Relaxed structures: Pt3Ba on amorphous Al2O3

The learned potential PET-MAD made the oxide and the electrode by melting and quenching. DFT then relaxed the atoms toward forces of 0.1 eV/Å.

A periodic stack of oxide and electrode (Al58Ba11O87Pt34), relaxed in r2SCAN:
190
Lattice="10.5 0 0 0 10.5 0 0 0 26.611" pbc="T T T"
O 1.593 2.217 0.048
O 7.004 8.724 0.027
Al 2.977 6.233 0.277
O 6.307 3.604 0.527
Al 0.523 0.806 0.636
O 4.184 1.581 0.718
Al 5.966 1.89 0.651
O 3.637 4.441 0.684
O 9.12 5.041 0.654
O 6.368 6.089 0.665
Al 3.724 10.325 0.764
O 1.886 10.12 0.932
Al 3.006 2.867 1.082
O 1.285 6.299 1.062
Al 1.301 8.229 1.097
Al 7.442 4.807 1.238
Al 5.839 7.78 1.205
O 9.941 8.347 1.379
O 4.155 7.008 1.586
O 5.094 9.619 1.673
Al 10.299 5.716 1.776
O 10.421 1.478 2.148
O 6.387 1.489 2.318
O 6.798 8.02 2.689
O 8.303 10.064 2.733
O 2.516 2.745 2.822
O 9.091 6.507 2.843
O 2.054 8.115 2.773
Al 6.472 10.209 2.781
O 7.586 4.281 2.919
O 0.393 4.492 2.925
Al 8.673 8.285 2.942
Al 0.737 2.764 3.083
Al 3.449 6.949 3.23
Al 9.414 0.774 3.546
Al 6.761 2.798 3.513
O 2.873 5.38 3.855
Al 8.271 5.497 4.091
O 8.069 1.818 4.245
O 5.179 3.319 4.194
Al 1.262 8.743 4.187
Al 3.31 3.59 4.309
O 10.406 9.865 4.394
O 0.076 1.973 4.501
Al 1.026 5.331 4.5
Al 6.354 7.927 4.458
O 6.098 9.809 4.494
O 4.453 7.678 4.606
O 8.273 8.099 4.721
O 6.716 6.158 4.822
O 1.092 7.139 5.005
O 2.502 9.642 5.049
O 9.715 5.256 5.101
O 1.661 3.834 5.337
O 3.657 2.208 5.695
O 7.319 3.767 5.766
Al 2.981 0.622 5.954
Al 8.184 2.187 6.025
Al 5.354 2.95 6.026
Al 3.621 8.535 5.971
Al 0.608 2.568 6.066
Al 6.115 10.274 6.232
Al 10.348 10.276 6.211
Al 6.621 5.282 6.376
O 6.409 1.526 6.479
Al 8.392 7.966 6.46
O 8.964 0.694 6.576
O 1.298 0.929 6.625
O 4.337 10.08 6.633
Al 0.978 7.328 6.821
O 9.652 3.228 6.861
O 5.117 4.518 6.864
Al 9.562 5.033 6.87
O 10.112 8.584 6.882
O 6.935 8.846 6.891
O 8.105 6.188 7.106
O 2.603 7.836 7.198
O 0.442 5.856 7.511
Ba 3.408 5.16 9.043
Ba 7.955 1.556 9.545
Ba 2.651 10.415 9.493
Ba 7.867 7.521 10.051
Pt 6.154 4.043 10.572
Pt 4.768 1.899 10.72
Pt 0.121 2.68 10.8
Pt 4.846 7.633 11.185
Pt 8.681 4.471 11.35
Pt 2.615 3.095 11.547
Pt 5.492 10.088 11.54
Pt 0.181 0.246 11.725
Pt 8.144 10.103 11.781
Pt 0.69 4.883 12.106
Pt 3.994 5.252 12.156
Pt 6.629 5.942 12.258
Pt 3.078 0.583 12.392
Ba 2.019 7.852 12.556
Pt 9.087 6.465 13.056
Pt 6.841 8.434 13.382
Ba 6.014 3.043 13.553
Ba 9.888 2.408 13.805
Pt 9.49 9.081 13.791
Pt 2.403 4.051 14.042
Pt 4.731 6.818 14.149
Pt 5.018 10.328 14.181
Pt 1.303 10.403 14.272
Pt 0.334 5.558 14.841
Pt 3.182 1.649 14.895
Pt 7.313 6.352 15.058
Pt 7.527 10.342 15.339
Pt 0.743 8.034 15.431
Pt 2.684 6.201 15.699
Pt 5.847 8.465 15.963
Pt 4.043 3.773 16.123
Pt 5.602 1.524 16.165
Pt 8.857 4.538 16.157
Pt 10.045 10.413 16.268
Pt 8.386 1.999 16.566
Pt 5.128 6.089 16.777
Ba 3.089 9.369 16.941
Pt 6.493 3.85 17.053
Ba 1.147 3.349 17.396
Ba 8.799 7.582 17.451
Al 10.354 0.18 18.718
Ba 6.618 0.665 18.978
Al 4.635 6.792 19.035
O 0.757 1.587 19.323
Al 5.86 4.479 19.276
O 3.463 8.083 19.399
O 0.577 9.117 19.505
O 8.875 10.131 19.568
O 6.399 6.324 19.703
O 0.606 4.357 19.8
O 4.188 5.156 19.839
O 6.022 3.019 20.286
O 9.36 6.933 20.342
Al 2.042 8.615 20.281
Al 0.781 2.767 20.642
Al 0.217 5.793 20.736
Al 9.482 8.87 20.678
Al 7.574 6.802 20.971
O 1.557 7.082 21.127
O 5.25 9.451 21.192
Al 3.597 4.459 21.293
O 2.437 3.095 21.42
O 7.808 8.514 21.393
O 2.266 10.019 21.524
O 7.19 0.877 21.755
O 10.304 1.71 21.825
Al 6.009 2.365 21.933
Al 6.702 9.659 22.135
O 10.472 4.92 22.205
Al 3.933 9.915 22.166
O 7.215 5.835 22.309
O 10.253 9.322 22.302
Al 8.628 1.672 22.524
O 4.711 3.623 22.471
O 4.443 1.113 22.578
Al 0.859 0.289 22.683
O 3.319 5.627 22.66
Al 2.337 7.057 22.72
Al 3.26 2.374 22.894
O 7.476 3.041 22.873
O 3.369 8.432 23.304
Al 7.337 4.692 23.537
O 1.749 1.622 23.625
Al 10.438 5.427 23.796
O 0.883 6.961 23.777
O 6.372 9.513 23.817
Al 10.471 8.547 23.915
O 9.04 0.852 23.978
Al 4.261 4.807 23.966
O 1.272 9.701 24.322
O 3.247 3.393 24.457
O 8.808 5.05 24.489
O 5.924 4.64 24.658
Al 1.671 2.819 24.948
Al 2.795 8.962 24.914
O 0.591 4.226 25.027
O 9.351 8.119 25.109
O 3.995 5.939 25.43
Al 6.056 9.767 25.438
Al 8.511 1.12 25.569
O 4.219 9.78 25.724
Al 9.479 4.118 25.809
O 6.74 0.866 26.029
O 8.989 2.589 26.267
Al 5.271 4.943 26.348
O 2.362 7.91 26.27
O 9.561 0.026 26.539
Al 8.882 8.844 26.563

A periodic stack of oxide and electrode (Al58Ba11O87Pt34), relaxed in r2SCAN:
190
Lattice="10.5 0 0 0 10.5 0 0 0 27.482" pbc="T T T"
O 5.704 9.996 0.042
O 3.761 4.904 0.09
O 9.996 6.999 0.147
O 6.573 3.554 0.244
Al 5.599 8.284 0.197
O 0.231 1.239 0.54
Al 4.888 3.596 0.486
O 7.319 7.847 0.667
Al 0.36 3.012 0.816
Al 5.508 0.881 0.99
Al 2.219 4.854 0.983
O 0.382 9.113 1.176
O 4.266 8.013 1.278
Al 7.677 3.098 1.487
O 7.186 1.325 1.712
O 1.953 3.227 1.687
O 9.433 3.492 1.765
O 1.469 6.138 1.902
Al 0.137 7.427 1.88
Al 0.613 0.147 1.963
O 4.558 3.654 2.265
Al 7.491 7.385 2.356
O 4.524 1.025 2.485
O 9.032 6.551 2.6
Al 3.162 2.391 2.724
O 5.98 6.541 2.731
O 2.102 0.636 2.773
O 7.333 4.252 2.778
Al 7.908 0.205 2.905
Al 4.411 7.422 2.87
O 9.695 0.233 3.013
Al 5.674 4.798 3.095
O 7.377 8.985 3.209
Al 9.088 4.796 3.268
Al 3.597 10.399 3.473
O 3.525 6.084 3.581
Al 1.723 6.109 3.727
O 0.783 7.71 3.724
O 4.199 8.812 4
O 0.249 4.984 4.062
O 2.736 2.989 4.404
O 7.803 0.876 4.523
Al 9.746 0.363 4.822
O 5.507 4.815 4.813
O 3.645 0.657 5.05
O 10.281 2.034 5.037
O 8.46 4.37 5.035
Al 7.47 8.655 5.041
O 7.396 6.978 5.328
Al 0.132 8.35 5.285
O 9.089 9.25 5.317
O 0.862 10.031 5.447
Al 1.268 2.874 5.503
O 2.123 5.641 5.523
Al 7.017 5.319 5.622
Al 3.941 5.535 5.568
Al 3.834 2.367 5.801
Al 0.398 5.487 5.85
Al 4.576 8.723 5.863
O 6.23 9.648 5.916
Al 6.852 0.957 6.021
Al 9.117 3.036 6.015
Al 2.34 0.131 6.207
O 4.579 7.03 6.222
O 5.528 2.077 6.332
O 10.423 7.033 6.381
O 0.176 3.894 6.603
O 2.216 1.871 6.674
O 3.982 4.008 6.713
O 8.188 1.825 6.882
O 3.272 9.348 6.862
O 6.84 4.673 7.224
Al 5.555 3.519 7.581
Ba 7.642 6.614 8.844
Ba 2.751 8.091 9.023
Ba 2.385 3.199 9.307
Ba 8.518 1.586 9.655
Pt 5.433 2.77 9.841
Pt 0.986 0.121 9.948
Pt 9.624 8.92 9.896
Pt 5.198 0.147 10.079
Pt 5.218 5.396 10.52
Pt 5.252 7.958 10.769
Pt 10.489 6.806 10.9
Pt 7.455 9.564 11.117
Pt 7.384 4.056 11.152
Pt 10.09 4.343 11.297
Pt 3.056 0.598 11.505
Pt 0.819 2.001 11.734
Pt 5.293 10.036 12.611
Ba 0.074 9.379 12.779
Pt 8.863 2.774 12.915
Ba 3.127 6.517 12.998
Ba 7.436 6.693 12.992
Ba 5.101 2.671 13.269
Pt 0.058 5.896 13.396
Pt 7.663 0.584 13.533
Pt 0.795 3.396 13.948
Pt 2.16 1.022 14.02
Pt 3.679 9.408 14.668
Pt 10.02 1.293 14.817
Pt 6.389 9.32 14.9
Pt 7.696 2.676 15.372
Pt 8.932 9.526 15.488
Pt 9.058 5.016 15.63
Pt 1.129 9.653 15.638
Pt 10.35 7.341 15.681
Pt 6.472 5.015 15.826
Pt 2.611 2.793 15.86
Pt 1.199 5.106 15.895
Pt 3.803 5.071 15.939
Pt 5.089 7.349 15.893
Pt 2.482 7.391 15.925
Pt 7.705 7.288 16.005
Pt 5.188 2.836 16.361
Ba 4.365 0.04 17.354
Ba 10.182 2.685 17.619
Ba 4.933 5.565 18.732
O 8.903 2.461 20.143
O 3.362 7.233 20.128
O 5.017 9.906 20.1
O 1.952 4.614 20.384
O 0.421 7.078 20.646
O 5.982 2.238 20.655
Al 2.069 6.266 20.808
Al 3.871 8.775 20.799
O 2.257 9.643 20.838
O 0.873 1.812 20.862
Al 7.552 3.208 20.85
O 7.798 5.081 20.861
Al 6.03 0.459 21.072
O 10.065 10.047 21.147
Al 9.102 6.387 21.225
Al 0.729 8.752 21.216
Al 9.648 1.332 21.267
O 3.258 2.143 21.349
O 8.249 7.854 21.331
O 7.733 0.329 21.403
Al 1.785 3.252 21.368
O 5.11 4.67 21.487
Al 2.123 0.741 21.573
Al 4.764 2.979 21.755
Al 8.558 9.404 21.943
Al 6.602 5.072 22.321
O 4.262 8.495 22.482
O 7.244 3.333 22.638
O 2.318 6.386 22.626
O 5.325 0.41 22.716
O 9.779 5.847 22.744
O 9.733 1.998 22.98
O 0.652 8.406 22.965
O 1.516 0.468 23.216
O 1.688 3.375 23.162
Al 0.718 6.674 23.372
Al 3.881 6.963 23.476
O 4.626 2.936 23.602
O 7.247 5.952 23.628
O 8.969 9.682 23.666
Al 8.363 2.671 23.903
Al 4.733 9.497 23.93
Al 5.562 1.495 24.088
Al 0.867 1.948 24.08
Al 0.258 9.814 24.053
Al 3.079 3.628 24.298
Al 8.89 5.655 24.44
O 7.276 1.334 24.618
O 6.409 9.004 24.577
O 3.406 5.256 24.836
Al 6.407 7.125 24.755
O 3.46 8.38 24.784
O 8.881 3.966 24.888
O 4.476 0.481 25.035
O 0.164 6.152 24.959
Al 7.832 10.088 24.972
O 0.017 0.857 25.217
O 2.383 2.353 25.34
O 8.101 6.985 25.553
O 0.636 8.942 25.585
Al 2.299 8.681 26.083
Al 3.331 1.109 26.227
Al 3.814 6.157 26.284
O 5.35 7.05 26.36
O 8.786 9.664 26.476
Al 0.626 6.13 26.611
O 2.248 6.969 26.71
Al 0.139 10.357 26.715
O 2.335 10.298 26.815
Al 8.636 7.91 26.934
O 0.874 4.489 27.312
O 4.373 1.963 27.459

A periodic stack of oxide and electrode (Al58Ba11O87Pt34), relaxed in r2SCAN:
190
Lattice="10.5 0 0 0 10.5 0 0 0 26.9409" pbc="T T T"
O 1.915 1.387 0.031
Al 1.612 8.165 0.06
O 4.681 2.715 0.243
O 8.049 9.598 0.217
Al 3.776 1.195 0.318
Al 9.393 5.234 0.54
O 5.74 7.464 0.494
Al 2.148 5.512 0.582
O 5.132 10.388 0.694
Al 6.271 3.161 0.847
O 8.773 3.535 0.801
Al 4.485 8.739 0.8
Al 9.89 9.566 0.907
O 0.499 5.039 1.144
O 8.285 6.364 1.098
Al 6.838 10.487 1.13
O 9.917 0.794 1.189
O 7.19 1.692 1.157
O 1.249 9.527 1.177
O 2.373 7.093 1.464
Al 6.689 6.381 1.626
Al 1.291 0.815 1.652
O 5.85 4.746 1.738
Al 8.954 2.086 1.937
O 2.687 4.485 2.125
O 3.119 1.282 2.17
O 9.573 8.659 2.38
O 0.399 2.52 2.623
O 4.103 8.848 2.558
Al 0.989 4.203 2.654
Al 4.31 4.719 2.702
O 6.884 9.699 2.797
Al 2.966 7.539 3.031
O 6.955 7.088 3.287
O 4.264 6.335 3.434
Al 8.119 8.481 3.358
O 0.927 0.13 3.46
O 8.217 1.908 3.506
Al 3.754 1.937 3.684
Al 0.289 9.006 3.67
Al 5.27 9.648 3.67
O 4.651 3.508 3.93
O 5.188 0.876 4.105
O 0.387 4.788 4.127
Al 0.743 1.693 4.199
O 1.666 7.953 4.166
Al 5.609 6.9 4.466
Al 6.971 1.403 4.594
O 2.301 2.5 4.643
O 9.296 8.654 4.734
O 5.28 8.508 4.989
O 5.983 5.562 5.535
O 10.292 1.387 5.592
Al 5.301 3.88 5.643
O 6.667 2.764 5.717
Al 10.424 5.081 5.748
O 2.47 5.75 5.744
O 7.496 0.197 5.758
Al 2.47 4.002 5.883
Al 1.747 7.323 5.955
O 8.751 4.664 6.108
O 0.04 6.78 6.296
Al 9.329 8.082 6.443
Al 9.021 0.465 6.498
O 3.95 3.525 6.634
O 0.861 3.801 6.707
Al 7.389 5.724 6.673
O 7.786 7.377 6.845
Al 7.896 3.27 6.905
O 1.972 8.704 6.952
Al 0.268 2.194 7.136
O 9.82 9.581 7.26
O 8.985 2.041 7.507
O 1.348 1.077 7.817
O 6.932 4.441 7.777
Ba 5.656 9.134 7.752
Al 1.159 9.799 8.106
Ba 3.023 2.529 9.411
Ba 6.791 4.581 10.339
Pt 3.978 9.95 10.441
Pt 1.401 9.72 10.52
Pt 5.16 7.65 10.602
Pt 6.673 9.878 10.677
Pt 3.519 5.616 11.001
Pt 9.284 9.671 11.147
Pt 8.016 1.555 11.28
Pt 0.206 1.428 11.404
Ba 0.386 6.685 11.438
Pt 5.348 1.45 11.544
Pt 7.565 7.679 11.833
Pt 1.552 3.776 12.071
Pt 2.744 1.078 12.23
Pt 9.451 3.398 12.518
Pt 4.193 3.639 12.502
Pt 5.603 6.063 12.707
Pt 6.826 3.17 13.101
Pt 8.231 5.512 13.191
Pt 0.593 9.91 13.242
Ba 3.768 8.559 13.367
Pt 9.292 8.031 13.845
Ba 7.323 10.467 13.913
Pt 4.445 1.749 14.192
Pt 0.718 2.224 14.203
Pt 2.445 4.261 14.536
Pt 6.948 7.034 14.925
Pt 4.887 5.183 15.051
Pt 2.354 0.459 15.198
Pt 8.717 2.503 15.162
Pt 0.992 8.444 15.565
Pt 10.042 0.241 15.714
Ba 10.11 5.372 15.719
Pt 6.2 2.951 15.809
Pt 2.807 6.502 15.857
Pt 3.549 8.887 16.44
Pt 4.864 0.679 16.475
Pt 8.848 8.382 16.579
Pt 6.188 8.909 16.564
Ba 2.932 3.25 17.25
Ba 6.437 5.871 17.695
Ba 7.836 0.852 17.874
Ba 1.258 10.248 18.257
O 9.324 5.559 18.685
Al 9.399 7.367 18.767
O 10.173 2.413 19.268
Al 10.107 4.194 19.473
O 0.361 8.09 19.514
O 1.318 4.579 19.602
O 4.125 3.724 19.986
O 8.331 7.813 20.298
O 8.763 0.344 20.446
O 2.509 0.892 20.435
O 6.569 5.673 20.66
Al 9.416 1.928 20.777
Al 3.277 2.42 20.815
O 8.887 3.712 20.908
Al 2.267 5.061 20.931
Al 5.102 4.742 21.031
Al 1.109 8.041 21.042
Al 8.885 9.284 21.174
O 2.776 8.692 21.29
O 3.807 5.904 21.43
Al 7.157 7.271 21.582
Al 3.404 10.422 21.609
Al 7.632 4.606 21.698
O 1.279 6.396 21.741
O 4.368 1.551 21.913
O 2.376 3.516 21.926
O 10.494 9.049 22.04
O 6.15 3.661 22.148
O 5.559 7.836 22.146
Al 3.836 7.538 22.255
O 7.638 8.987 22.418
O 9.624 1.697 22.588
O 7.949 6.016 22.747
O 4.264 9.837 23.033
Al 5.515 2.22 23.066
Al 6.04 9.384 23.167
Al 0.875 5.913 23.391
O 6.687 0.88 23.467
O 10.185 4.615 23.46
Al 10.299 2.893 23.748
Al 2.728 3.465 23.659
Al 8.445 0.924 23.784
Al 0.136 9.032 23.826
O 3.247 7.617 23.949
O 2.345 5.139 23.966
O 10.322 7.221 24.001
O 4.401 3.155 24.224
O 1.448 2.366 24.288
Al 8.885 6.114 24.28
O 9.148 9.901 24.449
O 1.544 9.874 24.484
Al 3.718 9.32 24.749
O 8.985 2.293 24.886
O 5.599 8.82 24.859
O 5.066 5.893 25.132
Al 3.198 6.216 25.13
O 7.797 7.312 25.191
Al 1.952 0.919 25.276
O 3.679 0.557 25.441
Al 6.051 7.272 25.589
O 9.097 5.035 25.717
Al 4.825 4.065 25.775
Al 8.656 8.745 25.754
Al 8.319 3.469 25.983
O 6.612 3.772 26.114
O 1.702 6.618 26.092
O 3.335 4.818 26.409
O 3.315 8.637 26.441
O 10.264 8.482 26.457
